Relaxed structures from a DFT study of these cases:
- a Se vacancy with added 2 H near the interface of amorphous HfO2 on monolayer WSe2
- a Se vacancy near the interface of amorphous HfO2 on monolayer WSe2

They can include metastable forms and reference structures, such as a clean host or a free molecule. Learned potentials proposed many of the starting structures, and made any amorphous part.

A periodic cell (H10Hf50O104Se31W16, charge -2), relaxed in r2SCAN+rVV10:
211
Lattice="13.1978 0 0 0 11.4296 0 0 0 20.1295" pbc="T T T"
Se 5.242 0.632 1.373
Se 6.946 3.515 1.425
Se 6.973 9.186 1.447
Se 1.842 0.604 1.523
Se 8.555 0.622 1.539
Se 10.26 3.482 1.53
Se 5.216 6.333 1.516
Se 8.577 6.367 1.526
Se 11.834 0.622 1.608
Se 3.587 3.375 1.584
Se 0.278 3.493 1.551
Se 1.949 6.335 1.584
Se 11.884 6.339 1.59
Se 0.3 9.191 1.595
Se 10.237 9.22 1.579
Se 3.569 9.269 1.586
W 5.444 2.439 3.102
W 6.906 5.365 3.144
W 5.322 8.292 3.132
W 6.783 11.03 3.09
W 3.581 11.284 3.135
W 1.842 2.448 3.217
W 8.547 2.604 3.151
W 3.599 5.349 3.183
W 10.219 5.376 3.206
W 1.965 8.245 3.241
W 8.55 8.28 3.201
W 10.172 11.106 3.249
W 11.85 2.546 3.25
W 0.309 5.373 3.255
W 11.855 8.238 3.258
W 0.296 11.093 3.271
H 5.277 0.409 3.974
Se 3.667 3.318 4.719
Se 8.38 0.656 4.798
Se 8.529 6.338 4.83
Se 5.261 6.362 4.776
Se 3.683 9.322 4.802
Se 1.997 0.611 4.935
Se 11.815 0.635 4.922
Se 6.936 3.445 4.856
Se 0.29 3.482 4.931
Se 10.172 3.485 4.877
Se 1.993 6.318 4.889
Se 11.839 6.325 4.914
Se 0.324 9.176 4.925
Se 10.179 9.204 4.913
Se 6.866 9.25 4.873
H 4.661 3.478 6.456
H 3.022 5.917 6.961
H 5.937 6.584 7.003
O 5.242 3.465 7.259
H 8.486 7.131 7.251
H 0.416 0.371 7.438
O 3.567 6.137 7.737
O 1.046 2.152 7.776
O 11.056 2.513 7.841
O 0.144 10.925 7.752
O 6.204 6.281 7.892
Hf 6.077 1.688 8.048
O 8.418 7.752 7.995
O 2.834 9.449 8.213
O 4.099 1.005 8.274
O 8.047 1.366 8.46
O 13.158 5.078 8.544
Hf 12.766 3.2 8.6
O 1.07 7.71 8.568
Hf 5.004 4.815 8.835
O 11.967 8.682 8.923
O 6.095 11.218 8.922
O 10.718 6.428 9.033
Hf 2.468 1.928 9.091
Hf 3.021 7.587 9.097
Hf 0.684 9.701 9.111
O 3.219 3.858 9.231
Hf 10.035 8.295 9.29
O 5.081 8.627 9.288
Hf 4.123 10.528 9.278
Hf 9.997 2.032 9.357
Hf 6.853 7.509 9.464
O 5.948 2.982 9.56
O 8.829 3.753 9.6
Hf 12.759 6.737 9.566
O 9.916 11.194 9.723
O 2.147 0.015 9.813
O 8.132 9.213 9.859
Hf 7.872 11.245 9.899
O 0.867 2.905 10.25
O 6.545 5.473 10.226
O 4.232 6.232 10.175
O 11.775 1.324 10.306
O 11.339 3.646 10.33
Hf 9.956 5.204 10.586
O 1.743 6.256 10.628
O 2.282 9.07 10.642
O 8.813 7.04 10.709
O 13.085 10.58 10.939
Hf 7.352 3.339 11.016
O 8.445 1.464 11.092
O 3.225 2.136 11.136
Hf 2.328 4.347 11.055
O 13.159 8.018 11.207
O 10.516 8.976 11.219
O 4.328 10.787 11.348
O 11.597 6.076 11.403
Hf 11.189 11.093 11.372
O 6.416 7.869 11.573
O 7.088 10.514 11.689
Hf 12.636 2.635 11.816
Hf 1.726 10.997 11.842
Hf 5.284 6.094 11.931
O 8.867 4.377 12.107
Hf 1.761 7.749 12.148
Hf 8.469 8.739 12.071
O 6.304 1.884 12.211
Hf 4.407 1.288 12.439
O 0.859 4.229 12.405
O 3.783 4.736 12.355
O 6.341 4.419 12.527
O 3.856 7.834 12.48
Hf 5.308 9.388 12.624
O 0.783 1.247 12.656
Hf 11.72 7.661 12.67
O 11.276 1.235 12.76
O 9.384 10.667 12.879
Hf 7.659 0.524 13.135
O 1.376 9.499 13.174
O 11.771 3.714 13.338
O 2.97 0.163 13.369
O 9.757 8.042 13.498
O 0.458 7.08 13.598
O 5.627 11.315 13.645
O 7.167 8.937 13.705
O 11.918 9.532 13.678
O 8.554 2.269 13.769
Hf 7.858 4.247 13.94
O 3.697 2.499 13.975
Hf 0.024 5.051 14.148
O 7.987 6.245 14.101
O 5.262 6.318 14.072
O 11.45 6.198 14.158
Hf 10.532 2.412 14.26
Hf 4.296 4.367 14.444
Hf 1.884 1.534 14.48
O 2.699 5.606 14.577
O 4.822 9.014 14.643
O 0.683 3.118 14.829
Hf 10.229 10.047 14.808
O 6.252 3.878 15.075
O 9.609 4.263 15.131
Hf 6.665 7.566 15.141
Hf 0.342 9.4 15.085
O 7.729 11.364 15.114
Hf 9.761 6.495 15.172
O 10.251 0.659 15.278
Hf 3.519 7.296 15.266
O 1.217 11.248 15.443
Hf 5.642 10.739 15.603
O 2.085 8.603 15.763
O 10.165 8.35 15.941
O 11.933 10.308 16.044
O 11.506 2.607 16.097
O 13.167 5.181 16.154
O 5.206 7.098 16.421
O 2.29 2.089 16.476
O 4.227 3.976 16.522
O 7.972 6.807 16.462
O 6.715 9.342 16.594
O 6.083 1.13 16.665
O 12.916 8.007 16.787
O 4.009 11.086 16.805
O 8.138 2.859 16.852
Hf 0.254 3.208 16.904
Hf 8.305 0.778 16.961
Hf 11.408 0.584 17.139
Hf 6.205 3.398 17.082
O 10.26 5.825 17.071
O 2.959 6.575 17.065
O 9.615 10.606 17.115
Hf 10.101 3.729 17.271
Hf 1.97 0.146 17.414
O 0.088 1.19 17.596
Hf 1.693 8.001 17.826
Hf 10.796 8.91 17.809
Hf 12.385 6.112 17.906
O 9.967 1.683 17.986
O 6.448 5.136 18.043
Hf 3.218 3.128 18.116
O 11.913 4.085 18.165
Hf 4.735 6.479 18.258
O 1.396 9.945 18.277
O 1.419 3.785 18.36
Hf 8.155 6.429 18.374
Hf 5.092 0.512 18.486
O 7.321 0.051 18.554
O 5.232 2.598 18.65
O 8.882 8.364 18.573
Hf 7.091 9.434 18.614
O 11.68 10.571 18.715
O 3.117 1.138 18.783
O 9.013 4.573 18.906
O 0.812 6.613 18.863
O 11.297 7.415 18.916
O 6.464 7.491 18.888
O 3.595 8.083 18.898
O 3.636 4.969 19.133
O 5.24 10.05 19.067
H 12.568 10.485 19.098
H 4.08 8.91 19.166
H 2.735 5.284 19.344
H 8.563 4.015 19.561

A periodic cell (H10Hf50O104Se31W16, charge -2), relaxed in r2SCAN+rVV10:
211
Lattice="13.1978 0 0 0 11.4296 0 0 0 20.1295" pbc="T T T"
Se 5.247 0.626 1.396
Se 6.947 3.503 1.444
Se 10.279 3.472 1.534
Se 8.578 6.356 1.536
Se 6.976 9.174 1.455
Se 1.868 0.599 1.575
Se 8.557 0.604 1.555
Se 11.863 0.602 1.64
Se 3.597 3.369 1.607
Se 0.308 3.482 1.582
Se 1.966 6.323 1.619
Se 5.212 6.317 1.557
Se 11.896 6.337 1.593
Se 0.317 9.186 1.619
Se 3.573 9.248 1.608
Se 10.247 9.206 1.599
W 5.438 2.437 3.131
W 6.782 11.006 3.108
W 8.565 2.595 3.152
W 3.603 5.309 3.228
W 6.916 5.35 3.166
W 10.23 5.369 3.211
W 5.335 8.296 3.157
W 8.55 8.27 3.213
W 3.611 11.252 3.17
W 1.885 2.455 3.261
W 11.866 2.538 3.265
W 0.312 5.367 3.274
W 1.974 8.238 3.271
W 11.869 8.226 3.276
W 0.312 11.074 3.309
W 10.183 11.096 3.263
H 5.233 0.575 3.989
Se 8.386 0.645 4.803
Se 3.694 3.31 4.82
Se 8.542 6.328 4.841
Se 5.272 6.352 4.793
Se 3.698 9.296 4.841
Se 11.821 0.629 4.941
Se 6.956 3.431 4.857
Se 10.18 3.479 4.88
Se 1.993 6.307 4.913
Se 11.84 6.315 4.929
Se 6.881 9.24 4.907
Se 10.185 9.193 4.923
Se 2.025 0.604 4.962
Se 0.298 3.478 4.952
Se 0.33 9.158 4.955
H 3.075 5.882 6.897
H 3.608 0.849 7
H 5.945 6.666 6.99
H 8.519 7.134 7.244
O 5.487 3.502 7.27
H 0.411 0.349 7.429
O 3.557 6.073 7.722
O 0.178 10.881 7.713
O 1.002 2.084 7.769
O 10.989 2.573 7.806
O 3.998 0.969 7.893
O 6.181 6.364 7.888
Hf 6.133 1.819 8.017
O 8.454 7.746 7.997
O 2.884 9.365 8.166
O 8.051 1.383 8.423
O 1.063 7.678 8.525
Hf 12.725 3.153 8.578
O 13.142 5.035 8.562
Hf 5.046 4.756 8.709
O 11.979 8.685 8.912
O 10.729 6.421 9.047
O 5.958 11.359 9.04
Hf 2.41 1.922 9.1
Hf 2.992 7.501 9.079
Hf 0.709 9.67 9.082
O 3.271 3.765 9.175
Hf 9.985 2.062 9.345
Hf 10.061 8.29 9.29
Hf 4.122 10.396 9.329
O 5.08 8.566 9.375
Hf 6.912 7.487 9.475
O 8.808 3.777 9.611
Hf 12.771 6.712 9.567
O 5.895 2.895 9.667
O 9.903 11.281 9.713
O 2.216 11.399 9.736
O 8.151 9.25 9.845
Hf 7.826 11.275 9.894
O 11.897 1.361 10.122
O 0.933 2.941 10.206
O 6.523 5.498 10.175
O 4.094 6.061 10.216
O 11.328 3.64 10.331
Hf 9.966 5.202 10.615
O 1.667 6.273 10.587
O 2.327 9.045 10.581
O 8.831 7.058 10.709
O 13.15 10.605 10.884
Hf 7.34 3.35 11.032
Hf 2.414 4.43 10.972
O 8.386 1.475 11.072
O 3.249 1.989 11.093
O 13.164 8.047 11.19
O 10.54 9.022 11.209
Hf 11.257 11.153 11.251
O 11.621 6.077 11.407
O 4.271 10.725 11.396
O 6.443 7.85 11.591
O 7.077 10.525 11.687
Hf 12.711 2.671 11.763
Hf 1.802 11.016 11.823
Hf 5.27 6.083 11.904
O 8.905 4.351 12.133
Hf 1.769 7.784 12.136
Hf 8.498 8.784 12.076
O 6.322 1.941 12.335
O 0.936 4.241 12.351
O 3.82 4.655 12.362
Hf 4.429 1.283 12.478
O 6.4 4.48 12.508
O 3.864 7.803 12.467
O 0.799 1.241 12.622
O 11.253 1.317 12.553
Hf 5.328 9.367 12.629
Hf 11.751 7.669 12.671
O 9.377 10.662 12.896
O 1.42 9.517 13.129
Hf 7.667 0.527 13.164
O 11.836 3.724 13.296
O 2.982 0.165 13.401
O 9.788 8.058 13.503
O 0.488 7.092 13.575
O 5.624 11.288 13.639
O 7.215 8.948 13.719
O 8.629 2.245 13.794
O 11.989 9.482 13.751
O 3.692 2.483 13.992
Hf 7.874 4.216 13.96
Hf 0.09 5.053 14.116
O 8.008 6.218 14.13
O 5.262 6.298 14.063
Hf 10.607 2.404 14.194
O 11.483 6.202 14.155
Hf 4.27 4.359 14.443
Hf 1.87 1.513 14.489
O 2.669 5.604 14.535
O 4.862 8.995 14.627
O 0.682 3.101 14.801
Hf 10.274 9.982 14.792
O 10.648 0.562 15.033
O 7.68 0.052 15.139
O 6.231 3.844 15.052
O 9.64 4.258 15.129
Hf 6.675 7.558 15.126
Hf 0.376 9.332 15.148
Hf 9.787 6.481 15.179
Hf 3.541 7.29 15.233
O 1.17 11.251 15.45
Hf 5.611 10.755 15.614
O 2.219 8.674 15.732
O 10.187 8.308 15.989
O 11.492 2.615 16.076
O 13.179 5.141 16.113
O 11.961 10.134 16.233
O 5.216 7.106 16.411
O 2.273 2.089 16.476
O 4.204 3.998 16.53
O 7.967 6.842 16.475
O 13.158 7.826 16.609
O 6.674 9.38 16.622
O 6.039 1.137 16.72
O 3.982 11.103 16.806
O 8.098 2.874 16.852
Hf 0.235 3.207 16.891
O 9.557 10.666 16.856
Hf 11.416 0.58 17.023
Hf 8.225 0.788 17.039
O 2.97 6.533 17.018
Hf 6.164 3.378 17.07
O 10.229 5.826 17.091
Hf 10.092 3.73 17.248
Hf 1.919 0.132 17.42
O 0.058 1.183 17.588
Hf 12.409 6.153 17.817
Hf 1.729 7.955 17.801
O 9.944 1.659 17.891
Hf 10.623 9.009 17.872
O 6.449 5.12 18.024
Hf 3.18 3.124 18.118
O 11.905 4.112 18.121
Hf 4.719 6.424 18.225
O 1.416 9.893 18.221
O 1.384 3.769 18.366
Hf 8.123 6.41 18.37
Hf 5.026 0.521 18.517
O 7.287 0.021 18.615
O 8.809 8.401 18.613
O 5.19 2.605 18.662
Hf 6.967 9.406 18.66
O 3.068 1.136 18.795
O 0.805 6.592 18.845
O 11.382 7.533 18.804
O 11.362 10.725 18.752
O 9.001 4.566 18.904
O 6.422 7.45 18.902
O 3.602 8.006 18.916
O 3.602 4.955 19.144
O 5.145 10.05 19.097
H 4.055 8.845 19.198
H 2.712 5.283 19.38
H 8.551 4.007 19.559
H 11.837 10.898 19.576

A periodic cell (H10Hf50O104Se31W16, charge -1, net moment 1 μB), relaxed in r2SCAN+rVV10:
211
Lattice="13.1978 0 0 0 11.4296 0 0 0 20.1295" pbc="T T T"
Se 5.174 0.63 1.408
Se 6.916 3.49 1.425
Se 8.563 0.607 1.502
Se 3.52 3.417 1.541
Se 10.233 3.464 1.534
Se 5.176 6.313 1.503
Se 8.536 6.365 1.501
Se 3.49 9.161 1.527
Se 6.881 9.245 1.529
Se 1.856 0.579 1.554
Se 11.818 0.604 1.611
Se 0.263 3.452 1.57
Se 1.889 6.318 1.582
Se 11.843 6.324 1.573
Se 0.249 9.175 1.59
Se 10.191 9.208 1.581
W 5.314 2.489 3.062
W 8.536 2.528 3.141
W 6.879 5.366 3.127
W 5.168 8.247 3.138
W 3.596 11.041 3.137
W 6.81 11.235 3.129
W 1.891 2.458 3.226
W 0.261 5.35 3.25
W 3.558 5.351 3.179
W 10.172 5.375 3.194
W 1.911 8.225 3.248
W 8.516 8.251 3.188
W 11.822 2.516 3.253
W 11.812 8.219 3.253
W 0.267 11.066 3.273
W 10.137 11.101 3.25
H 5.04 0.142 4.094
Se 3.638 3.365 4.759
Se 6.893 3.421 4.786
Se 5.234 6.333 4.779
Se 8.485 6.326 4.827
Se 6.809 9.289 4.783
Se 2.011 0.559 4.886
Se 11.797 0.611 4.928
Se 8.408 0.672 4.877
Se 0.273 3.449 4.918
Se 10.135 3.476 4.861
Se 1.933 6.294 4.889
Se 11.793 6.304 4.909
Se 0.264 9.159 4.931
Se 3.61 9.206 4.873
Se 10.129 9.183 4.903
H 4.732 3.488 6.468
H 3.003 5.84 7.015
H 5.936 6.616 7.028
O 5.319 3.463 7.258
H 8.514 7.112 7.283
H 0.456 0.36 7.459
O 3.606 6.122 7.721
O 0.183 10.898 7.725
O 1.066 2.124 7.758
O 11.055 2.531 7.814
O 6.229 6.293 7.898
O 8.448 7.755 8.007
Hf 6.093 1.693 8.095
O 2.875 9.433 8.192
O 4.12 0.994 8.252
O 8.062 1.364 8.456
O 13.175 5.046 8.533
O 1.1 7.691 8.546
Hf 12.78 3.164 8.591
Hf 5.037 4.821 8.845
O 11.997 8.668 8.915
O 10.747 6.413 9.04
O 6.11 11.233 8.973
Hf 2.49 1.914 9.082
Hf 3.047 7.58 9.088
Hf 0.71 9.682 9.102
O 3.259 3.845 9.21
Hf 10.021 2.042 9.346
Hf 10.07 8.279 9.307
O 5.12 8.627 9.29
Hf 4.138 10.518 9.284
Hf 6.885 7.517 9.481
O 5.964 2.972 9.588
O 8.848 3.758 9.608
Hf 12.795 6.712 9.557
O 9.945 11.215 9.706
O 2.175 0 9.799
O 8.173 9.217 9.873
Hf 7.901 11.248 9.917
O 11.854 1.328 10.216
O 0.908 2.905 10.229
O 6.574 5.476 10.227
O 4.26 6.231 10.173
O 11.355 3.633 10.324
Hf 9.985 5.199 10.603
O 1.767 6.237 10.606
O 2.325 9.045 10.617
O 8.858 7.042 10.73
O 13.123 10.566 10.921
Hf 7.388 3.338 11.039
Hf 2.365 4.335 11.04
O 8.467 1.467 11.092
O 3.258 2.122 11.121
O 13.195 8.006 11.19
O 10.56 8.986 11.226
Hf 11.237 11.114 11.318
O 11.64 6.062 11.405
O 4.33 10.778 11.357
O 6.454 7.871 11.586
O 7.109 10.516 11.698
Hf 12.675 2.635 11.786
Hf 1.767 10.979 11.843
Hf 5.316 6.095 11.935
O 8.9 4.367 12.127
Hf 1.797 7.732 12.138
Hf 8.51 8.758 12.087
O 6.333 1.89 12.239
O 3.825 4.722 12.338
Hf 4.429 1.293 12.448
O 0.899 4.207 12.393
O 6.383 4.43 12.534
O 3.89 7.826 12.486
O 0.801 1.225 12.634
Hf 5.341 9.395 12.619
O 11.278 1.269 12.658
Hf 11.764 7.653 12.664
O 9.404 10.658 12.886
Hf 7.684 0.522 13.16
O 1.425 9.475 13.157
O 11.79 3.716 13.306
O 2.992 0.163 13.375
O 9.803 8.066 13.528
O 0.486 7.06 13.574
O 5.642 11.312 13.64
O 7.218 8.956 13.723
O 11.988 9.5 13.71
O 8.596 2.265 13.786
O 3.701 2.5 13.975
Hf 7.879 4.239 13.962
Hf 0.043 5.036 14.123
O 8.017 6.242 14.123
O 5.296 6.315 14.07
Hf 10.576 2.399 14.228
O 11.469 6.198 14.159
Hf 4.299 4.368 14.434
Hf 1.88 1.521 14.471
O 2.716 5.618 14.533
O 4.875 9.016 14.631
O 0.661 3.084 14.809
Hf 10.3 9.982 14.793
O 10.468 0.584 15.136
O 6.255 3.867 15.077
Hf 6.684 7.574 15.13
Hf 0.388 9.344 15.117
O 7.7 0.024 15.15
O 9.631 4.263 15.15
Hf 9.788 6.489 15.19
Hf 3.552 7.311 15.227
O 1.198 11.252 15.435
Hf 5.632 10.761 15.604
O 2.218 8.688 15.748
O 10.183 8.322 16.003
O 11.489 2.603 16.097
O 13.178 5.137 16.121
O 11.961 10.182 16.153
O 5.219 7.12 16.411
O 2.277 2.091 16.469
O 4.216 3.995 16.521
O 7.97 6.843 16.483
O 13.136 7.855 16.616
O 6.685 9.383 16.637
O 6.049 1.151 16.707
O 3.998 11.102 16.804
O 8.112 2.872 16.883
Hf 0.232 3.195 16.894
Hf 8.243 0.789 17.038
O 2.965 6.549 17.009
O 9.567 10.653 17.011
Hf 11.402 0.57 17.068
Hf 6.175 3.382 17.08
O 10.238 5.833 17.103
Hf 10.099 3.734 17.269
Hf 1.929 0.132 17.401
O 0.066 1.169 17.584
Hf 12.413 6.153 17.82
Hf 1.722 7.978 17.786
O 9.954 1.664 17.948
Hf 10.614 8.983 17.887
O 6.439 5.126 18.045
Hf 3.182 3.123 18.098
O 11.911 4.115 18.138
Hf 4.708 6.439 18.214
O 1.377 9.917 18.246
O 1.384 3.753 18.373
Hf 8.109 6.411 18.377
Hf 5.03 0.524 18.489
O 7.269 0.038 18.616
O 5.187 2.605 18.669
O 8.806 8.391 18.66
Hf 6.973 9.417 18.656
O 3.071 1.135 18.785
O 0.823 6.596 18.834
O 11.388 7.517 18.837
O 11.532 10.644 18.756
O 8.997 4.574 18.919
O 6.413 7.465 18.912
O 3.606 8.043 18.885
O 3.571 4.974 19.119
H 4.088 8.886 19.125
O 5.146 10.059 19.11
H 12.407 10.539 19.159
H 2.657 5.296 19.265
H 8.528 3.998 19.542

A periodic cell (H10Hf50O104Se31W16, charge -1, net moment 1 μB), relaxed in r2SCAN+rVV10:
211
Lattice="13.1978 0 0 0 11.4296 0 0 0 20.1295" pbc="T T T"
Se 5.225 0.6 1.401
Se 1.854 0.577 1.51
Se 8.634 0.611 1.455
Se 3.544 3.401 1.545
Se 6.914 3.441 1.465
Se 0.271 3.462 1.546
Se 10.244 3.463 1.528
Se 5.208 6.309 1.513
Se 8.557 6.349 1.508
Se 3.523 9.189 1.533
Se 6.926 9.216 1.501
Se 11.852 0.599 1.582
Se 1.93 6.305 1.581
Se 11.871 6.311 1.575
Se 0.282 9.159 1.576
Se 10.228 9.19 1.563
W 5.261 2.408 3.124
W 8.584 2.478 3.142
W 6.901 5.354 3.136
W 5.215 8.264 3.135
W 3.572 11.139 3.088
W 6.936 11.209 3.086
W 1.875 2.443 3.203
W 11.841 2.514 3.234
W 0.291 5.345 3.246
W 3.59 5.331 3.187
W 10.196 5.368 3.195
W 1.943 8.22 3.233
W 11.843 8.211 3.243
W 8.547 8.255 3.185
W 0.293 11.064 3.249
W 10.185 11.093 3.228
H 5.774 0.793 4.076
Se 3.598 3.348 4.783
Se 6.907 3.393 4.772
Se 5.259 6.34 4.778
Se 8.513 6.326 4.826
Se 3.642 9.281 4.828
Se 6.845 9.298 4.777
Se 2.019 0.573 4.886
Se 8.493 0.638 4.868
Se 11.837 0.607 4.909
Se 0.282 3.444 4.906
Se 10.162 3.465 4.859
Se 1.967 6.297 4.885
Se 11.824 6.3 4.905
Se 0.299 9.156 4.913
Se 10.171 9.178 4.892
H 4.736 3.495 6.461
H 2.99 5.868 7.004
H 5.922 6.602 7.022
O 5.307 3.472 7.262
H 8.482 7.128 7.271
H 0.418 0.378 7.455
O 3.578 6.134 7.729
O 0.148 10.92 7.739
O 1.039 2.154 7.77
O 11.052 2.507 7.844
O 6.206 6.288 7.899
O 8.411 7.768 7.997
Hf 6.068 1.702 8.109
O 2.838 9.451 8.2
O 4.093 1.01 8.262
O 8.038 1.365 8.466
O 13.151 5.078 8.531
Hf 12.759 3.2 8.607
O 1.07 7.709 8.561
Hf 5.005 4.828 8.85
O 11.965 8.682 8.919
O 10.712 6.43 9.031
O 6.082 11.24 8.974
Hf 2.461 1.93 9.089
Hf 3.02 7.595 9.09
Hf 0.679 9.701 9.11
O 3.225 3.862 9.227
Hf 10.033 8.298 9.297
O 5.087 8.642 9.279
Hf 4.111 10.531 9.286
Hf 10 2.034 9.371
Hf 6.848 7.519 9.475
O 5.929 2.973 9.598
O 8.824 3.753 9.608
Hf 12.756 6.737 9.56
O 9.92 11.197 9.732
O 2.143 0.016 9.805
O 8.131 9.217 9.866
Hf 7.878 11.247 9.919
O 0.865 2.906 10.249
O 6.544 5.463 10.233
O 4.251 6.26 10.168
O 11.775 1.328 10.319
O 11.336 3.647 10.33
Hf 9.954 5.208 10.588
O 1.754 6.253 10.622
O 2.291 9.067 10.629
O 8.812 7.043 10.713
O 13.091 10.582 10.937
Hf 7.361 3.345 11.04
O 8.45 1.468 11.101
O 3.223 2.131 11.132
Hf 2.323 4.343 11.058
O 13.163 8.018 11.198
O 10.518 8.977 11.222
O 11.598 6.079 11.399
O 4.31 10.787 11.357
Hf 11.196 11.091 11.383
O 6.415 7.874 11.577
O 7.087 10.517 11.7
Hf 12.635 2.635 11.825
Hf 1.735 11.004 11.842
Hf 5.285 6.098 11.937
O 8.869 4.383 12.116
Hf 1.763 7.749 12.141
Hf 8.47 8.742 12.081
O 6.306 1.887 12.222
O 3.788 4.739 12.345
Hf 4.407 1.295 12.443
O 0.857 4.229 12.408
O 6.343 4.424 12.542
O 3.854 7.837 12.484
Hf 5.304 9.394 12.628
O 0.786 1.25 12.655
Hf 11.724 7.662 12.667
O 11.282 1.23 12.777
O 9.384 10.671 12.884
Hf 7.658 0.527 13.147
O 1.381 9.503 13.167
O 11.767 3.717 13.341
O 2.97 0.171 13.376
O 9.763 8.05 13.505
O 0.46 7.081 13.591
O 5.624 11.32 13.647
O 7.167 8.944 13.711
O 11.922 9.541 13.666
O 8.555 2.275 13.775
O 3.695 2.508 13.974
Hf 7.864 4.254 13.954
O 5.264 6.324 14.069
O 7.993 6.253 14.104
Hf 0.023 5.054 14.151
O 11.451 6.205 14.159
Hf 10.532 2.412 14.269
Hf 4.302 4.372 14.441
Hf 1.883 1.541 14.481
O 2.703 5.607 14.569
O 4.821 9.02 14.645
O 0.677 3.122 14.834
Hf 10.239 10.052 14.804
O 6.257 3.888 15.084
O 9.614 4.27 15.142
Hf 6.664 7.569 15.136
Hf 0.345 9.412 15.076
O 7.719 11.365 15.124
Hf 9.764 6.505 15.177
O 10.226 0.664 15.298
Hf 3.514 7.301 15.258
O 1.222 11.255 15.445
Hf 5.638 10.745 15.602
O 2.081 8.611 15.761
O 10.164 8.362 15.947
O 11.936 10.326 16.029
O 11.503 2.607 16.107
O 13.164 5.188 16.158
O 5.201 7.1 16.413
O 2.291 2.095 16.477
O 4.23 3.986 16.521
O 7.969 6.821 16.464
O 6.703 9.347 16.605
O 6.081 1.14 16.667
O 12.911 8.017 16.792
O 4.01 11.092 16.811
O 8.139 2.862 16.861
Hf 0.248 3.215 16.908
Hf 8.308 0.781 16.966
Hf 11.405 0.586 17.15
Hf 6.205 3.4 17.085
O 10.249 5.836 17.084
O 2.949 6.576 17.055
O 9.618 10.613 17.149
Hf 10.1 3.735 17.279
Hf 1.964 0.154 17.417
O 0.089 1.194 17.601
Hf 1.691 8.009 17.818
Hf 10.787 8.913 17.819
Hf 12.384 6.124 17.908
O 9.969 1.69 18.002
O 6.447 5.141 18.048
Hf 3.215 3.133 18.105
O 11.911 4.097 18.172
Hf 4.729 6.479 18.242
O 1.39 9.953 18.288
O 1.416 3.783 18.368
Hf 8.151 6.432 18.37
Hf 5.089 0.521 18.475
O 7.313 0.053 18.56
O 8.872 8.37 18.594
Hf 7.077 9.433 18.609
O 5.225 2.605 18.656
O 11.716 10.558 18.709
O 3.115 1.145 18.788
O 9.007 4.576 18.916
O 0.816 6.621 18.864
O 11.296 7.421 18.93
O 6.454 7.493 18.898
O 3.606 8.099 18.868
H 12.636 10.448 19.009
O 3.615 4.982 19.127
H 4.104 8.93 19.116
O 5.231 10.064 19.091
H 2.701 5.297 19.28
H 8.537 4.006 19.546
